Relaxed structures from a DFT study of an O vacancy near the interface of amorphous Al2O3 on amorphous InGaZnO4

They can include metastable forms and reference structures, such as a clean host or a free molecule. Learned potentials proposed many of the starting structures, and made any amorphous part.

A periodic cell (Al52Ga20In20O157Zn20, charge +2), relaxed in r2SCAN:
269
Lattice="11 0 0 0 11 0 0 0 25.6374" pbc="T T T"
O 7.599 9.514 0.244
O 0.286 9.929 0.23
Ga 8.273 3.786 0.356
In 2.546 3.964 0.541
O 5.682 7.176 0.601
Zn 7.007 0.289 0.746
Zn 3.572 0.565 0.71
In 3.581 7.542 1.045
Ga 5.673 5.306 1.115
O 8.958 5.355 1.108
O 1.417 7.731 1.099
In 9.432 9.106 1.074
O 5.88 3.246 1.199
In 10.953 6.16 1.191
O 3.821 5.412 1.307
O 9.072 2.673 1.609
Zn 10.971 2.907 1.649
O 3.354 9.813 1.574
O 0.402 0.989 1.74
O 3.094 2.221 1.661
Zn 1.478 9.656 1.843
O 0.933 4.479 2.171
O 5.817 0.303 2.358
O 8.783 10.64 2.443
O 9.656 7.558 2.535
Ga 5.788 2.132 2.599
O 6.381 5.574 2.875
Zn 8.441 5.841 2.98
Ga 10.364 0.314 3.09
O 4.299 7.708 3.067
Ga 2.837 2.036 3.458
Zn 8.851 2.888 3.522
O 0.397 9.738 3.483
In 4.266 9.881 3.487
O 1.045 6.719 3.678
O 7.16 2.102 3.834
O 4.586 2.696 3.911
Zn 4.978 4.71 4.002
Ga 1.329 4.88 3.983
Ga 10.739 7.991 3.983
O 2.894 0.359 4.142
In 7.366 10.934 4.138
Zn 2.872 7.124 4.248
O 1.603 3.015 4.348
O 9.364 4.565 4.254
In 6.023 7.337 4.298
O 10.098 1.478 4.482
O 6.018 9.399 4.465
O 3.192 5.197 4.579
O 7.929 6.899 4.98
Zn 1.597 10.199 5.042
O 2.947 8.835 5.117
Ga 5.711 2.438 5.519
O 6.171 4.246 5.533
O 8.769 10.06 5.452
Zn 0.125 2.956 5.665
O 10.653 8.134 5.78
O 6.575 0.901 5.946
O 0.845 4.921 5.91
In 8.282 4.995 5.96
O 5.046 6.837 6.121
In 2.784 4.084 6.422
In 9.758 0.547 6.467
O 4.137 2.363 6.605
In 8.651 8.245 6.579
O 0.809 10.757 6.728
Zn 0.273 6.542 6.75
In 3.858 8.302 6.933
O 9.724 2.628 7.024
Zn 2.733 0.946 7.11
O 1.495 2.53 7.171
Zn 5.654 5.402 7.349
O 4.117 10.41 7.314
O 9.383 6.315 7.387
O 1.729 7.689 7.611
In 6.33 10.824 7.668
O 7.419 4.423 7.78
O 7.027 8.82 7.789
Ga 0.795 9.299 7.888
O 8.424 0.41 8.121
O 4.008 4.537 8.071
In 8.072 2.544 8.487
O 6.066 1.868 8.646
Ga 4.41 2.715 8.556
O 10.102 9.053 8.634
In 0.234 3.043 8.787
Zn 8.502 5.519 9.012
O 4.176 8.329 9.045
O 3.309 1.182 9.137
O 5.943 6.122 9.243
Ga 3.853 10.227 9.226
O 1.93 9.772 9.344
O 10.911 1.144 9.605
O 9.416 3.808 9.62
Zn 2.241 7.624 9.575
In 6.292 8.155 9.642
O 5.676 10.388 9.819
O 1.712 3.892 9.961
In 9.336 10.893 9.957
Zn 1.615 0.514 10.126
Ga 9.974 7.887 10.131
Ga 4.667 5.282 10.249
O 8.307 7.055 10.23
O 4.557 3.411 10.379
O 0.488 6.931 10.384
Zn 6.096 1.272 10.558
O 8.052 1.478 10.577
O 3.192 6.402 10.741
Ga 2.884 2.977 11.139
O 9.716 9.348 11.306
In 9.211 2.833 11.63
In 1.259 5.336 11.555
O 2.192 1.384 11.71
O 3.39 9.363 11.803
Zn 7.503 6.227 11.92
O 5.43 5.917 11.967
Ga 4.22 7.497 11.952
O 5.896 8.475 11.953
O 10.979 3.679 12.143
O 5.24 1.206 12.259
O 8.193 4.524 12.413
Zn 5.026 10.315 12.357
O 2.826 4.191 12.498
O 10.142 1.127 12.784
Ga 0.967 1.294 13.054
Ga 9.778 8.876 13.085
Zn 4.368 4.829 13.327
O 8.302 7.658 13.257
Ga 2.281 9.125 13.283
O 0.545 8.252 13.404
O 3.218 7.37 13.476
Ga 5.931 2.014 13.717
O 0.671 5.549 13.675
Ga 6.694 8.413 13.737
O 7.791 2.16 13.837
Al 0.028 3.958 13.88
O 1.509 10.748 13.904
O 5.902 3.842 13.952
Al 7.799 3.988 14.033
O 6.285 10.16 14.078
O 0.991 2.57 14.367
Al 0.688 6.958 14.627
O 9.491 9.905 14.568
In 9.346 1.036 14.768
O 9.528 3.842 14.857
O 3.115 9.23 15.109
O 7.517 5.35 15.228
O 4.057 5.672 15.249
O 5.751 7.522 15.155
Al 3.62 7.498 15.281
O 5.322 1.4 15.404
O 10.241 7.214 15.591
Al 1.929 10.424 15.622
Al 5.734 5.679 15.721
Al 6.239 10.89 15.682
O 1.972 6.776 15.784
O 3.053 3.365 15.856
Al 9.847 8.955 16.019
Al 1.415 2.494 16.12
Al 2.49 5.04 16.095
Al 8.696 6.493 16.058
O 7.871 0.351 16.229
O 2.236 0.954 16.342
Al 4.56 2.693 16.433
O 0.731 4.249 16.431
O 8.213 8.209 16.355
O 0.472 9.644 16.394
O 10.539 1.864 16.477
Al 9.921 3.587 16.678
O 5.672 4.052 16.679
O 5.622 9.68 16.817
Al 6.557 8.075 16.982
Al 7.301 4.507 17.127
O 8.09 2.947 17.264
O 9.016 5.201 17.3
O 6.625 6.271 17.262
O 4.01 7.643 17.28
Al 7.95 1.263 17.734
Al 4.229 9.291 17.812
O 2.757 10.132 17.764
O 2.663 5.209 17.875
O 4.251 1.907 17.978
O 1.568 2.502 18.139
Al 1.012 9.558 18.097
Al 2.638 0.989 18.198
Al 2.804 6.872 18.347
O 10.351 3.491 18.538
Al 1.223 4.291 18.487
O 6.503 0.667 18.569
O 1.427 7.939 18.627
O 10.192 9.06 18.6
Al 10.922 1.782 18.715
O 6.903 8.548 18.703
O 9.329 0.853 18.766
O 0.854 0.153 18.89
O 0.221 5.771 18.887
Al 9.65 5.042 19.156
Al 10.73 7.44 19.263
O 8.946 6.716 19.42
Al 5.082 1.532 19.506
O 4.712 9.305 19.592
Al 6.447 10.142 19.556
Al 9.519 10.338 19.654
Al 7.399 7.302 19.856
O 3.34 0.771 19.967
O 3.551 6.729 19.981
O 6.071 6.132 20.177
O 1.849 4.271 20.317
O 0.45 1.886 20.509
O 6.007 2.87 20.452
O 7.984 10.19 20.462
Al 4.96 7.666 20.678
Al 1.011 0.17 20.766
O 5.646 0.334 20.826
O 9.652 4.656 20.905
O 2.042 9.648 20.895
Al 5.904 4.581 21.043
O 10.933 7.461 21.014
Al 3.783 10.278 21.032
Al 2.88 5.505 21.052
O 10.439 10.368 21.116
O 6.691 8.237 21.314
Al 1.29 3.035 21.464
O 4.241 4.558 21.724
Al 6.602 1.624 21.848
Al 10.982 5.769 21.808
Al 1.391 8.203 21.767
O 4.04 8.532 21.923
O 1.802 6.426 22.096
Al 7.628 9.581 22.092
O 8.24 2.337 22.282
Al 8.801 4.204 22.41
O 7.115 4.857 22.358
O 2.624 2.465 22.541
O 1.021 0.405 22.57
O 0.451 4.08 22.608
O 3.897 10.989 22.784
O 6.928 0.025 22.947
Al 10.569 10.283 22.921
Al 4.07 3.331 23.004
O 9.703 5.958 23.048
O 9.053 9.099 23.014
O 5.582 2.409 23.114
Al 2.471 0.85 23.337
O 0.674 8.848 23.291
O 5.009 6.472 23.455
Al 4.19 7.981 23.584
Al 6.548 5.809 23.771
Al 9.266 7.48 23.792
Al 5.349 10.85 23.8
Al 8.751 1.796 23.914
O 10.001 0.569 24.201
O 9.323 3.583 24.188
O 7.574 7.187 24.236
Al 0.111 3.971 24.326
O 5.399 9.142 24.27
O 4.05 3.468 24.742
O 2.832 8.086 24.675
O 2.164 0.559 25
Al 1.047 8.401 25.015
Al 5.723 2.665 25.054
O 6.666 4.622 25.109
O 7.51 1.981 25.176
O 0.992 5.188 25.206
O 10.267 7.664 25.243
Al 6.584 8.264 25.247
O 5.223 0.841 25.263
O 0.582 2.603 25.329
Al 0.46 0.768 25.528

A periodic cell (Al52Ga20In20O157Zn20), relaxed in r2SCAN:
269
Lattice="11 0 0 0 11 0 0 0 25.6374" pbc="T T T"
O 7.574 9.474 0.222
O 0.278 9.91 0.238
Ga 8.294 3.754 0.315
In 2.561 3.946 0.496
Zn 6.94 0.247 0.679
Zn 3.548 0.538 0.685
O 5.701 7.176 0.651
Ga 5.686 5.293 1.084
O 8.96 5.332 1.093
In 3.574 7.508 1.08
O 1.386 7.712 1.127
In 9.412 9.082 1.055
O 5.845 3.223 1.179
In 10.944 6.137 1.167
O 3.831 5.382 1.31
O 3.074 2.2 1.64
O 9.078 2.665 1.609
Zn 10.982 2.886 1.638
O 3.345 9.799 1.584
O 0.399 0.964 1.738
Zn 1.468 9.635 1.841
O 0.927 4.465 2.175
O 5.818 0.28 2.341
O 9.646 7.534 2.535
O 8.8 10.588 2.47
Ga 5.807 2.109 2.578
O 6.391 5.547 2.868
Zn 8.444 5.806 2.96
Ga 10.373 0.293 3.098
O 4.301 7.69 3.087
Ga 2.843 2.019 3.439
Zn 8.859 2.868 3.517
O 0.406 9.719 3.496
In 4.28 9.87 3.481
O 1.06 6.71 3.699
O 7.17 2.07 3.822
O 4.598 2.671 3.892
Zn 4.994 4.683 3.988
Ga 1.338 4.867 3.97
Ga 10.739 7.97 3.973
O 2.902 0.345 4.135
In 7.388 10.911 4.143
O 9.35 4.548 4.259
Zn 2.881 7.111 4.279
In 6.035 7.315 4.301
O 1.627 2.999 4.361
O 10.107 1.459 4.494
O 6.035 9.38 4.45
O 3.206 5.178 4.561
O 7.929 6.89 5.013
Zn 1.609 10.18 5.038
O 2.966 8.827 5.13
Ga 5.705 2.409 5.516
O 6.175 4.214 5.537
O 8.773 10.062 5.5
Zn 0.117 2.952 5.667
O 10.657 8.114 5.771
O 6.578 0.879 5.945
O 0.846 4.906 5.892
In 8.28 4.982 5.973
O 5.049 6.814 6.125
In 2.786 4.043 6.383
In 9.771 0.545 6.513
O 4.126 2.32 6.587
In 8.675 8.236 6.614
Zn 0.289 6.53 6.743
O 0.834 10.745 6.729
In 3.878 8.288 6.944
O 9.705 2.634 7.026
Zn 2.722 0.926 7.11
O 1.481 2.529 7.182
O 4.135 10.392 7.313
Zn 5.643 5.388 7.379
O 9.408 6.29 7.394
O 1.744 7.675 7.612
In 6.347 10.819 7.681
O 7.422 4.435 7.804
O 7.026 8.805 7.8
Ga 0.81 9.288 7.897
O 3.987 4.506 8.027
O 8.427 0.412 8.167
In 8.076 2.558 8.523
O 6.062 1.884 8.641
Ga 4.394 2.714 8.557
O 10.108 9.027 8.597
In 0.242 3.052 8.811
Zn 8.533 5.516 9.036
O 3.314 1.168 9.115
O 4.187 8.321 9.055
Ga 3.863 10.216 9.221
O 5.92 6.109 9.265
O 1.943 9.76 9.349
O 10.941 1.103 9.508
Zn 2.247 7.587 9.582
O 9.437 3.811 9.653
In 6.301 8.143 9.663
O 5.683 10.397 9.813
O 1.69 3.894 10.022
In 9.344 10.95 10.031
Zn 1.636 0.518 10.114
Ga 9.988 7.898 10.12
O 8.316 7.071 10.224
Ga 4.694 5.283 10.342
O 4.533 3.418 10.382
O 0.483 6.912 10.377
Zn 6.091 1.278 10.553
O 8.045 1.531 10.591
O 3.202 6.402 10.766
Ga 2.882 3.006 11.206
O 9.782 9.367 11.287
In 1.2 5.319 11.614
O 2.178 1.394 11.697
In 9.186 2.86 11.737
O 3.386 9.358 11.819
O 5.9 8.49 11.941
O 5.447 5.929 12.011
Zn 7.539 6.288 11.976
Ga 4.231 7.51 11.963
O 5.203 1.236 12.234
O 10.964 3.663 12.278
O 8.128 4.546 12.404
Zn 4.998 10.336 12.378
O 2.848 4.235 12.548
O 10.11 1.048 12.726
Ga 0.93 1.256 13.027
Ga 9.812 8.942 13.089
O 8.311 7.77 13.192
Ga 2.294 9.105 13.316
Zn 4.364 4.916 13.438
O 0.551 8.266 13.427
O 3.281 7.346 13.503
O 0.584 5.609 13.648
Ga 5.93 2.054 13.675
O 7.786 2.189 13.741
Ga 6.698 8.45 13.749
O 1.527 10.74 13.894
O 5.883 3.855 14.036
O 6.259 10.209 14.04
Al 0.074 3.988 14.078
Al 7.76 4.074 14.066
O 0.98 2.486 14.344
O 9.506 9.944 14.58
Al 0.651 6.974 14.666
In 9.313 1.075 14.766
O 9.44 3.778 14.853
O 7.494 5.605 15.025
O 3.124 9.235 15.097
O 5.748 7.641 15.202
Al 3.682 7.514 15.317
O 5.327 1.466 15.364
O 4.168 5.703 15.36
O 10.21 7.226 15.635
Al 1.95 10.439 15.632
Al 6.188 10.947 15.644
O 2.003 6.778 15.738
O 3.099 3.401 15.828
Al 5.876 5.659 15.85
Al 9.844 8.976 16.038
Al 1.429 2.522 16.08
O 0.697 4.267 16.07
Al 2.483 5.052 16.075
Al 8.629 6.492 16.098
O 7.829 0.317 16.206
O 2.257 0.992 16.305
Al 4.628 2.775 16.417
O 8.203 8.278 16.355
O 0.478 9.663 16.375
O 10.537 1.866 16.489
Al 9.784 3.554 16.674
O 5.787 4.099 16.81
O 5.527 9.783 16.78
Al 6.518 8.262 16.893
O 8.931 5.13 17.225
O 8.08 2.795 17.282
O 6.673 6.457 17.341
O 3.983 7.676 17.294
O 2.741 10.166 17.71
Al 7.908 1.13 17.773
Al 4.205 9.321 17.848
O 4.312 1.931 17.925
Al 7.242 4.251 17.866
O 2.549 5.212 17.852
Al 2.651 1.05 18.138
O 1.564 2.575 18.056
Al 1 9.583 18.085
Al 2.757 6.879 18.325
O 10.357 3.513 18.488
Al 10.895 1.777 18.616
Al 1.181 4.299 18.619
O 1.397 7.95 18.572
O 10.199 9.085 18.581
O 6.493 0.533 18.656
O 6.757 8.551 18.692
O 0.876 0.203 18.832
O 9.331 0.796 18.756
O 0.154 5.759 18.885
Al 7.2 6.852 19.097
Al 9.517 5.049 19.154
O 8.929 6.801 19.315
Al 10.713 7.443 19.271
Al 5.121 1.512 19.471
O 4.559 9.344 19.639
Al 9.48 10.294 19.667
Al 6.386 9.986 19.794
O 3.345 0.891 19.889
O 3.486 6.729 19.943
O 1.877 4.24 20.337
O 5.993 6.375 20.314
O 0.444 1.917 20.439
O 5.993 2.799 20.465
O 7.993 10.177 20.527
Al 0.968 0.205 20.719
Al 4.854 7.758 20.742
Al 6.079 4.618 20.797
O 5.569 0.351 20.886
O 9.739 4.709 20.908
O 2.063 9.762 20.855
Al 3.755 10.472 20.948
O 0.091 7.483 21.003
Al 2.934 5.479 21.05
O 10.443 10.371 21.095
Al 1.29 3 21.47
O 6.209 8.758 21.462
O 4.36 4.574 21.635
Al 6.596 1.649 21.833
Al 0.036 5.784 21.798
Al 1.655 8.179 21.774
O 3.614 8.238 22.004
O 1.811 6.283 22.145
Al 7.586 9.61 22.148
O 8.262 2.333 22.255
O 7.165 4.846 22.287
Al 8.853 4.188 22.364
O 0.996 0.478 22.538
O 2.682 2.465 22.505
O 0.413 3.981 22.62
O 3.862 10.933 22.762
Al 4.133 3.371 22.927
Al 10.605 10.245 22.88
O 6.973 0.094 23.016
O 9.057 9.077 23.001
O 5.604 2.404 23.13
O 9.764 5.938 23.07
Al 2.465 0.858 23.312
O 0.765 8.86 23.277
O 5.023 6.427 23.587
Al 4.143 7.898 23.633
Al 6.577 5.751 23.708
Al 9.273 7.458 23.763
Al 5.339 10.821 23.752
Al 8.709 1.731 23.881
O 9.996 0.532 24.194
O 9.305 3.546 24.202
O 7.574 7.158 24.194
Al 0.09 3.936 24.323
O 5.356 9.113 24.253
O 4.053 3.478 24.691
O 2.826 8.035 24.762
O 2.146 0.535 24.972
Al 5.711 2.647 25.025
Al 1.043 8.389 25.013
O 6.688 4.598 25.093
O 5.191 0.811 25.231
O 7.5 1.949 25.183
O 0.985 5.151 25.206
O 10.264 7.658 25.226
Al 6.558 8.216 25.206
O 0.578 2.578 25.338
Al 0.44 0.743 25.507

A periodic cell (Al52Ga20In20O157Zn20, charge +2), relaxed in r2SCAN:
269
Lattice="11 0 0 0 11 0 0 0 25.6374" pbc="T T T"
O 7.563 9.497 0.231
O 0.263 9.904 0.232
Ga 8.286 3.764 0.343
In 2.538 3.945 0.552
O 5.656 7.167 0.611
Zn 6.972 0.274 0.725
Zn 3.549 0.54 0.702
Ga 5.664 5.292 1.114
O 8.95 5.34 1.107
In 3.549 7.512 1.096
O 1.374 7.715 1.134
In 9.402 9.086 1.058
O 5.834 3.225 1.197
In 10.934 6.137 1.179
O 3.812 5.384 1.346
O 9.072 2.659 1.613
O 3.326 9.806 1.602
O 0.389 0.958 1.738
O 3.067 2.19 1.668
Zn 10.975 2.88 1.65
Zn 1.447 9.647 1.846
O 0.919 4.465 2.179
O 5.799 0.288 2.355
O 8.761 10.617 2.442
O 9.632 7.548 2.535
Ga 5.764 2.117 2.596
O 6.372 5.566 2.876
Zn 8.429 5.829 2.97
Ga 10.339 0.3 3.086
O 4.276 7.697 3.097
Ga 2.82 2.022 3.466
Zn 8.836 2.882 3.519
O 0.376 9.73 3.496
In 4.241 9.877 3.506
O 1.028 6.707 3.709
O 7.14 2.098 3.828
O 4.569 2.69 3.913
Zn 4.957 4.704 3.986
Ga 1.312 4.869 3.989
Ga 10.718 7.981 3.978
In 7.346 10.925 4.127
O 2.887 0.362 4.193
O 9.351 4.558 4.255
Zn 2.85 7.115 4.283
In 6.01 7.33 4.301
O 1.588 3.006 4.356
O 10.08 1.467 4.48
O 5.997 9.395 4.478
O 3.178 5.187 4.592
O 7.914 6.896 4.984
Zn 1.566 10.189 5.049
O 2.924 8.832 5.135
Ga 5.707 2.44 5.511
O 6.156 4.251 5.529
O 8.744 10.057 5.453
Zn 0.12 2.944 5.672
O 10.636 8.134 5.78
O 6.575 0.907 5.946
O 0.833 4.911 5.927
In 8.271 4.993 5.956
O 5.032 6.837 6.128
In 2.776 4.085 6.432
In 9.739 0.542 6.462
O 4.138 2.371 6.612
In 8.634 8.24 6.568
Zn 0.261 6.543 6.746
O 0.788 10.757 6.739
In 3.849 8.304 6.94
O 9.725 2.621 7.032
Zn 2.74 0.944 7.094
O 1.497 2.523 7.181
Zn 5.647 5.395 7.34
O 4.12 10.411 7.319
O 9.37 6.319 7.388
O 1.714 7.693 7.621
In 6.328 10.826 7.662
O 7.413 4.419 7.779
O 7.02 8.824 7.785
Ga 0.783 9.303 7.899
O 8.418 0.411 8.13
O 4.003 4.542 8.088
In 8.071 2.545 8.489
O 6.064 1.867 8.645
Ga 4.406 2.712 8.559
O 10.097 9.067 8.664
In 0.23 3.046 8.789
Zn 8.497 5.523 9.008
O 3.312 1.179 9.139
O 4.171 8.33 9.051
O 5.942 6.123 9.238
Ga 3.85 10.229 9.23
O 1.927 9.778 9.351
O 10.903 1.162 9.641
O 9.41 3.816 9.625
Zn 2.228 7.634 9.58
In 6.29 8.154 9.63
O 5.674 10.382 9.833
O 1.71 3.894 9.968
In 9.335 10.896 9.966
Zn 1.617 0.529 10.118
Ga 4.649 5.283 10.225
O 8.297 7.062 10.234
Ga 9.964 7.897 10.153
O 4.556 3.412 10.384
O 0.479 6.942 10.397
Zn 6.098 1.275 10.544
O 8.05 1.486 10.586
O 3.185 6.408 10.739
Ga 2.885 2.986 11.151
O 9.689 9.353 11.334
In 1.256 5.341 11.549
In 9.207 2.842 11.638
O 2.192 1.392 11.712
O 3.405 9.364 11.795
Zn 7.484 6.234 11.903
Ga 4.223 7.499 11.947
O 5.425 5.921 11.955
O 5.91 8.469 11.971
O 10.968 3.696 12.148
O 5.244 1.214 12.244
Zn 5.046 10.319 12.329
O 8.194 4.551 12.426
O 2.832 4.208 12.506
O 10.136 1.126 12.799
Ga 0.963 1.298 13.052
Ga 9.789 8.892 13.115
Zn 4.373 4.857 13.336
O 8.322 7.647 13.294
Ga 2.298 9.15 13.278
O 0.562 8.276 13.393
O 3.241 7.381 13.485
Ga 5.944 2.05 13.675
O 0.672 5.573 13.666
Ga 6.723 8.429 13.73
O 7.801 2.186 13.838
Al 0.031 3.981 13.884
O 1.524 10.763 13.907
O 5.912 3.871 13.962
Al 7.798 4.017 14.041
O 6.292 10.167 14.067
O 0.995 2.588 14.347
Al 0.706 6.985 14.609
O 9.492 9.897 14.614
In 9.34 1.03 14.781
O 9.52 3.887 14.857
O 3.136 9.25 15.091
O 5.83 7.537 15.239
O 7.494 5.371 15.309
O 4.079 5.719 15.269
Al 3.598 7.524 15.297
O 5.329 1.454 15.358
O 10.28 7.244 15.599
Al 1.967 10.45 15.629
Al 6.216 10.944 15.649
O 3.075 3.409 15.81
Al 5.727 5.722 15.804
O 1.973 6.797 15.78
Al 8.765 6.491 16.045
Al 1.444 2.518 16.087
Al 2.481 5.062 16.083
Al 9.88 8.972 16.085
O 7.846 0.349 16.227
O 2.292 0.998 16.298
Al 4.579 2.741 16.392
O 0.741 4.264 16.375
O 8.242 8.187 16.403
O 0.508 9.673 16.388
O 10.562 1.866 16.455
Al 9.964 3.584 16.663
O 5.682 4.114 16.709
O 5.572 9.748 16.764
Al 6.541 8.212 16.89
Al 7.36 4.442 17.075
O 8.09 2.889 17.271
O 9.048 5.166 17.261
O 4.027 7.67 17.281
O 6.696 6.291 17.47
O 2.774 10.174 17.716
Al 7.917 1.204 17.772
Al 4.239 9.325 17.839
O 4.318 1.946 17.924
O 2.672 5.217 17.855
O 1.586 2.522 18.093
Al 1.043 9.585 18.091
Al 2.683 1.043 18.152
Al 2.814 6.88 18.344
O 10.375 3.488 18.514
Al 1.256 4.288 18.509
O 10.192 9.051 18.547
O 6.502 0.579 18.635
O 1.453 7.962 18.6
O 9.338 0.818 18.745
Al 10.927 1.768 18.677
O 6.759 8.551 18.671
O 0.868 0.175 18.86
O 0.251 5.778 18.864
Al 9.691 5.036 19.147
Al 7.222 6.932 19.147
O 8.921 6.689 19.322
Al 10.763 7.45 19.267
Al 5.145 1.568 19.467
O 4.587 9.354 19.638
Al 9.491 10.297 19.644
Al 6.388 10.03 19.768
O 3.374 0.902 19.892
O 3.551 6.699 19.962
O 1.867 4.23 20.305
O 6.068 6.206 20.271
O 6.055 2.916 20.43
O 0.433 1.893 20.474
O 7.995 10.163 20.494
Al 0.953 0.181 20.749
Al 4.87 7.728 20.774
O 5.606 0.409 20.867
O 9.677 4.683 20.886
O 2.068 9.758 20.851
Al 3.752 10.476 20.945
Al 2.884 5.475 21.048
O 0.066 7.483 20.996
Al 5.925 4.606 21.082
O 10.43 10.342 21.09
O 6.258 8.687 21.415
Al 1.272 3.014 21.464
O 4.253 4.552 21.728
Al 0.011 5.798 21.815
Al 1.645 8.191 21.79
Al 6.607 1.665 21.857
O 3.621 8.251 22.001
O 1.786 6.301 22.132
Al 7.586 9.607 22.132
O 8.258 2.346 22.276
Al 8.851 4.203 22.406
O 7.149 4.843 22.378
O 2.62 2.447 22.537
O 0.98 0.431 22.555
O 0.385 4.014 22.604
O 3.871 10.946 22.747
Al 10.581 10.232 22.893
O 6.949 0.085 22.993
Al 4.053 3.335 23.009
O 9.712 5.949 23.041
O 9.042 9.075 22.999
O 5.578 2.439 23.115
Al 2.446 0.823 23.324
O 0.746 8.841 23.277
O 5.039 6.438 23.489
Al 4.14 7.896 23.638
Al 6.578 5.778 23.79
Al 9.257 7.465 23.779
Al 5.334 10.824 23.769
Al 8.723 1.753 23.905
O 9.985 0.532 24.197
O 9.312 3.56 24.215
O 7.571 7.18 24.239
O 5.351 9.114 24.243
Al 0.104 3.927 24.331
O 4.032 3.46 24.748
O 2.817 8.018 24.757
O 2.146 0.511 24.984
Al 1.034 8.38 25.021
Al 5.705 2.649 25.054
O 6.671 4.607 25.135
O 5.189 0.82 25.235
O 7.492 1.964 25.185
O 0.982 5.151 25.208
O 10.26 7.649 25.227
Al 6.545 8.246 25.232
O 0.583 2.567 25.336
Al 0.438 0.735 25.515
